Relaxed surfaces of C3F4 (Pbcn)

Miller indices refer to the conventional cell with roughly a = 8.3 Å, b = 5.1 Å, c = 8.3 Å. A slab's termination, or an adsorbate's site, needn't be the most stable one. Unless it was free, the lattice is the bulk crystal's, which may come from another functional.

A (112) slab (48 C and 64 F atoms), relaxed in r2SCAN+rVV10:
112
Lattice="9.3829 0 0 -5.2311 11.6382 0 0 0 27.2578" pbc="T T F"
F -2.977 9.549 6.477
F 3.809 10.522 7.367
C -2.641 9.66 7.732
C 2.816 10.02 8.049
F 1.758 7.742 8.229
F 3.699 4.549 8.256
C 2.064 8.999 8.364
C -1.863 9.329 8.728
F 0.634 11 8.695
F 0.396 5.28 8.809
C -2.923 10.286 9.015
C 1.747 10.269 9.003
F -2.834 6.478 9.202
F -0.856 8.643 9.188
F -0.858 3.603 9.333
F -2.697 11.604 9.269
F -0.337 0.887 9.407
C -0.706 4.939 9.536
C 3.914 4.885 9.553
C -1.823 5.849 9.745
F -4.023 9.973 9.767
F 5.011 4.16 9.925
C 3.622 6.205 10.095
F 3.946 7.473 10.113
F 6.467 1.823 10.314
F 1.964 10.517 10.326
C 2.846 5.232 10.48
C -0.009 1.041 10.657
C -1.071 5.603 10.781
C 5.448 1.369 10.981
F 1.115 7.723 11.074
F 1.832 4.807 11.181
F -0.882 10.752 11.236
C 4.67 0.376 11.318
F 3.276 2.416 11.582
F -2.307 8.302 11.605
C 0.768 0.745 11.663
C -0.316 1.674 11.929
C 4.373 1.664 11.913
F -0.787 5.784 12.04
F 1.775 0.08 12.153
F -0.127 3.007 12.174
F 5.785 6.664 12.167
F 3.9 9.597 12.166
F 6.418 3.897 12.359
C -3.394 8 12.384
C 1.309 8.001 12.403
C 4.917 8.942 12.649
F 7.975 1.348 12.689
F 2.4 7.247 12.744
C 1.011 9.29 12.998
F 1.341 10.547 13.095
F 4.576 1.94 13.24
F 3.864 4.854 13.264
C 0.227 8.3 13.323
C 6.751 4.041 13.609
C -3.678 8.655 13.649
C 2.846 4.396 13.935
F -0.791 7.842 13.994
F -1.503 10.756 14.018
F 1.732 2.149 14.163
C 2.061 3.406 14.259
F 0.673 5.45 14.514
C 7.538 3.754 14.609
F -4.902 11.348 14.569
C 1.764 4.695 14.855
C 6.467 4.696 14.874
F -3.346 8.799 14.899
F 6.528 0.978 15.105
F -0.827 3.099 15.092
F -2.712 6.032 15.09
F 3.199 9.689 15.084
F 3.859 6.912 15.218
C -1.3 11.032 15.345
C 3.388 11.022 15.328
C 7.536 0.313 15.594
F 5.379 4.395 15.653
F -0.204 10.28 15.676
C 3.634 0.682 15.94
F 3.955 1.944 16.022
F 1.24 7.89 16.077
F 1.958 4.973 16.184
C -2.376 11.328 16.277
C 4.143 7.093 16.477
C 8.313 0.017 16.601
C 0.227 7.464 16.777
F 1.108 2.179 16.931
F -3.395 10.873 16.944
F -0.874 5.223 17.145
C -0.55 6.492 17.163
F -1.939 8.536 17.333
F 7.095 2.723 17.491
C 4.896 6.847 17.512
C -0.842 7.811 17.705
C 3.778 7.757 17.722
F 8.64 0.171 17.851
F 3.93 9.093 17.924
F 5.769 1.092 17.989
F 3.929 4.053 18.069
F 5.907 6.218 18.056
C 5.996 2.411 18.243
C 1.325 2.427 18.254
F 2.676 7.416 18.449
C 4.936 3.367 18.53
F 2.439 1.696 18.563
C 1.009 3.697 18.894
F 1.315 4.954 19.029
F -0.626 8.147 19.002
C 0.256 2.676 19.209
C 5.714 3.036 19.526
F -0.737 2.174 19.891
F 6.05 3.147 20.781

A (210) slab (48 C and 64 F atoms), relaxed in r2SCAN+rVV10:
112
Lattice="8.0402 0 0 0 12.7147 0 0 0 27.2546" pbc="T T F"
F 7.221 5.861 6.42
F 2.719 0.497 6.553
C 6.473 5.938 7.481
C 1.973 0.283 7.667
F 1.19 1.39 7.79
F 0.749 10.657 7.862
F 4.81 10.469 7.999
F 1.223 4.846 8.109
C 1.54 11.671 8.093
C 5.587 6.581 8.197
F 4.813 7.615 8.371
F 5.225 4.183 8.708
C 6.023 5.291 8.704
C 2.463 12.242 8.815
C 5.581 10.463 9.05
C 2.001 4.669 9.212
F 2.767 5.8 9.279
F 3.272 2.358 9.442
F 7.233 2.191 9.597
F 2.775 9.289 9.643
C 2.472 3.366 9.66
F 6.809 5.146 9.814
C 6.486 11.05 9.786
F 3.293 12.213 9.824
F 7.276 12.063 10
F 6.812 8.62 10.167
C 6.031 9.743 10.23
C 1.557 3.939 10.391
C 6.465 2.188 10.645
C 2.009 9.102 10.758
F 1.239 10.236 10.83
F 0.742 6.797 10.99
F 1.241 0.978 11.209
F 4.774 6.609 11.159
C 1.545 7.8 11.206
F 5.256 9.554 11.338
C 5.557 2.765 11.385
F 0.761 3.918 11.425
F 4.755 3.766 11.609
F 5.261 0.331 11.775
C 6.029 1.467 11.829
C 2.466 8.376 11.93
C 5.572 6.601 12.188
C 2.011 0.802 12.327
F 2.779 1.934 12.387
F 3.276 11.212 12.571
F 7.28 11.048 12.718
F 2.774 5.422 12.773
C 2.474 12.217 12.782
F 6.814 1.283 12.935
C 6.49 7.185 12.909
F 3.266 8.361 12.958
F 7.288 8.194 13.115
F 6.808 4.755 13.304
C 6.035 5.883 13.364
C 1.556 0.082 13.504
C 6.485 11.039 13.751
C 2.006 5.238 13.891
F 1.232 6.367 13.951
F 0.752 2.927 14.139
F 4.774 2.761 14.297
C 1.55 3.937 14.346
F 1.226 9.838 14.319
F 0.761 0.074 14.536
F 5.266 5.7 14.482
C 5.566 11.619 14.473
F 4.764 12.624 14.684
F 5.262 9.188 14.868
C 6.029 10.32 14.928
C 2.468 4.52 15.066
C 5.575 2.746 15.325
C 2.011 9.655 15.426
F 2.779 10.791 15.48
F 3.286 7.356 15.646
F 7.279 7.204 15.83
F 2.784 1.568 15.916
C 2.483 8.356 15.87
C 6.495 3.322 16.049
F 6.8 10.143 16.045
F 3.266 4.513 16.096
F 7.298 4.324 16.265
F 6.801 0.886 16.425
C 6.031 2.02 16.497
C 1.576 8.933 16.609
C 6.484 7.183 16.864
C 2.009 1.379 17.024
F 1.228 2.501 17.088
F 0.764 11.773 17.254
F 1.232 5.975 17.44
F 4.747 11.624 17.431
C 1.554 0.072 17.469
F 5.265 1.833 17.612
C 5.568 7.756 17.595
F 0.807 8.931 17.658
F 4.768 8.764 17.813
F 5.273 5.322 17.976
C 6.039 6.453 18.043
C 2.46 0.659 18.205
C 5.577 11.594 18.44
F 2.815 6.938 18.546
C 2.017 5.831 18.55
F 3.227 3.507 18.884
C 2.454 4.541 19.058
F 6.817 6.275 19.145
C 6.5 12.166 19.161
F 3.23 0.653 19.255
F 7.292 0.465 19.392
F 6.85 9.732 19.465
C 6.067 10.839 19.587
C 1.567 5.183 19.773
F 5.321 10.625 20.701
F 0.819 5.261 20.834
